Crystal record: Pt3CuGe6 (R-3m)

Pt3CuGe6 was built from Pt3AuSi6 (R-3m; itself a constructed crystal) by replacing Au by Cu, then replacing Si by Ge.

How was it computed?
r2SCAN: meta-GGA DFT (VASP), gave the structure
PBEsol: plane-wave DFT (VASP), relaxed for itself
PET-OMat-S: machine-learned potential, relaxed for itself

Computing times, on virtual CPUs of a shared Intel Xeon server
Method | k-points | One run
r2SCAN (VASP) | 9×9×9 | 4.4 min on 16 CPUs
PBEsol (VASP) | 9×9×9 | 2.8 min on 8 CPUs
PET-OMat-S | n/a | under 1 s on 1 CPU
One run is the wall time to compute the 10-atom cell from scratch, at fixed geometry with those k-points, plus any analysis of its bands, orbitals and charges, which differs between methods.

The density of states is a broadened average over interpolated bands, and can be 20% or more from the value at the Fermi level itself.

Where are the atoms?
The crystal is trigonal (R-3m). Its primitive cell in POSCAR format:
Pt3CuGe6
1.0
-4.0822 0 0
2.0411 -3.5353 0
2.0411 1.1784 12.1482
Ge Pt Cu
6 3 1
Direct
0.1463 0.0732 0.2195
0.8537 0.9268 0.7805
0.4026 0.2013 0.6039
0.5974 0.7987 0.3961
0.721 0.3605 0.0815
0.279 0.6395 0.9185
0 0 0
0.8614 0.4307 0.2921
0.1386 0.5693 0.7079
0 0.5 0.5

What does the calculation predict?
Property | r2SCAN | PBEsol | PET-OMat-S
Formation energy (eV/atom) | −0.236 | −0.290 | −0.285
Volume per atom (Å³) | 17.53 | 17.35 | 18.09
Bulk modulus (GPa) | n/a | n/a | 111
Density of states at E_F (states/eV per atom) | 0.31 | 0.34 | n/a

It has no band gap in r2SCAN.

What is known of its stability?
At 0 K, PET-OMat-S finds no imaginary vibration in a supercell of 40 atoms.